Relaxed structures: C2/m TaAs2(100) on Fm-3m Co2FeGa(111)

2 cells of TaAs2(100) on 4 of Co2FeGa(111), with [010] along [1-21]; the film is strained by +2.8% and +1.6% in the plane and −1.1% along its normal. The learned potential PET-MAD placed the film on the substrate, for up to three pairs of terminations. DFT then relaxed up to 6 Å on each side of the interface, with the rest of the substrate held and the rest of the film rigid, and the same atoms of each slab alone.

The interface (24 As, 32 Co, 16 Fe, 16 Ga and 12 Ta atoms), relaxed in r2SCAN+rVV10:
100
Lattice="0 6.9235 0 -7.9945 0 0 0 0 38.4" pbc="T T F"
Ga -5.996 1.154 7.264
Ga -1.999 1.154 7.264
Ga -3.997 4.616 7.264
Ga 0 4.616 7.264
Co -3.997 2.308 8.08
Co 0 2.308 8.08
Co -5.996 5.769 8.08
Co -1.999 5.769 8.08
Fe -3.997 0 8.896
Fe 0 0 8.896
Fe -5.996 3.462 8.896
Fe -1.999 3.462 8.896
Co -5.996 1.154 9.712
Co -1.999 1.154 9.712
Co -3.997 4.616 9.712
Co 0 4.616 9.712
Ga -3.997 2.308 10.528
Ga 0 2.308 10.528
Ga -5.996 5.769 10.528
Ga -1.999 5.769 10.528
Co -3.997 0 11.344
Co 0 0 11.344
Co -5.996 3.462 11.344
Co -1.999 3.462 11.344
Fe -5.996 1.154 12.16
Fe -1.999 1.154 12.16
Fe -3.997 4.616 12.16
Fe 0 4.616 12.16
Co -3.997 2.308 12.976
Co 0 2.308 12.976
Co -5.996 5.769 12.976
Co -1.999 5.769 12.976
Ga -3.997 0 13.791
Ga 0 0 13.791
Ga -5.996 3.462 13.791
Ga -1.999 3.462 13.791
Co -5.996 1.154 14.635
Co -1.995 1.156 14.614
Co -4 4.622 14.618
Co -0.002 4.615 14.61
Fe -3.994 2.319 15.412
Fe -0.004 2.304 15.442
Fe -6 5.771 15.437
Fe -1.99 5.771 15.43
Co -4 0.007 16.197
Co -5.991 3.445 16.239
Co -7.983 0.015 16.277
Co -2.006 3.47 16.255
Ga -7.976 4.61 17.018
Ga -6.009 1.147 17.122
Ga -2.001 1.151 17.05
Ga -3.997 4.623 17.063
Co -3.982 2.312 17.883
Co -0.076 2.343 18.004
Co -6.015 5.762 17.983
Co -1.919 5.77 17.973
Fe -3.923 6.828 18.475
Fe -6.031 3.393 18.597
Fe -7.977 0.073 18.699
Fe -2.092 3.502 18.666
Co -0.173 4.639 19.432
Co -2.078 1.163 19.523
Co -5.303 1.295 19.625
Co -4.208 4.653 19.55
As -6.349 4.733 20.61
As -3.628 2.777 20.738
As -7.072 1.132 20.893
As -3.601 6.5 20.885
Ta -0.871 2.907 21.111
Ta -0.924 6.287 21.161
Ta -4.821 1.195 22.625
Ta -4.737 4.663 22.611
As -2.109 1.18 22.754
As -2.068 4.571 22.757
As -6.85 2.964 23.06
As -6.879 6.362 23.107
As -4.326 2.919 24.652
As -4.326 6.378 24.652
As -1.151 1.182 25.009
As -1.139 4.638 25.011
Ta -6.405 1.185 25.133
Ta -6.405 4.644 25.138
Ta -2.386 2.914 26.625
Ta -2.386 6.375 26.625
As -7.658 2.913 26.728
As -7.658 6.374 26.728
As -4.481 1.181 27.157
As -4.481 4.642 27.157
As -1.912 1.181 28.638
As -1.912 4.643 28.638
As -6.715 2.911 29.03
As -6.715 6.372 29.03
Ta -4.009 2.911 29.216
Ta -4.009 6.373 29.216
Ta -0.038 1.18 30.517
Ta -0.038 4.642 30.517
As -5.322 1.178 30.792
As -5.322 4.64 30.792
As -1.873 2.907 31.06
As -1.873 6.369 31.06

The strained slab of C2/m TaAs2(100) alone (24 As and 12 Ta atoms), relaxed in r2SCAN+rVV10:
36
Lattice="0 6.9235 0 -7.9945 0 0 0 0 24" pbc="T T F"
As -7.346 0.882 6.74
As -7.346 4.344 6.74
As -3.833 2.612 7.046
As -3.833 6.074 7.046
Ta -1.114 2.612 7.4
Ta -1.114 6.074 7.4
Ta -5.143 0.881 8.681
Ta -5.143 4.343 8.681
As -2.465 0.882 8.868
As -2.465 4.343 8.868
As -7.19 2.612 9.224
As -7.19 6.074 9.224
As -4.651 2.612 10.735
As -4.651 6.074 10.735
As -1.471 0.882 11.146
As -1.471 4.344 11.146
Ta -6.721 0.881 11.259
Ta -6.721 4.343 11.259
Ta -2.724 2.613 12.739
Ta -2.724 6.075 12.739
As 0 2.612 12.842
As 0 6.074 12.842
As -4.818 0.88 13.271
As -4.818 4.342 13.271
As -2.249 0.881 14.752
As -2.249 4.343 14.752
As -7.053 2.61 15.144
As -7.053 6.072 15.144
Ta -4.346 2.611 15.33
Ta -4.346 6.073 15.33
Ta -0.375 0.88 16.631
Ta -0.375 4.341 16.631
As -5.659 0.878 16.906
As -5.659 4.34 16.906
As -2.21 2.607 17.174
As -2.21 6.069 17.174
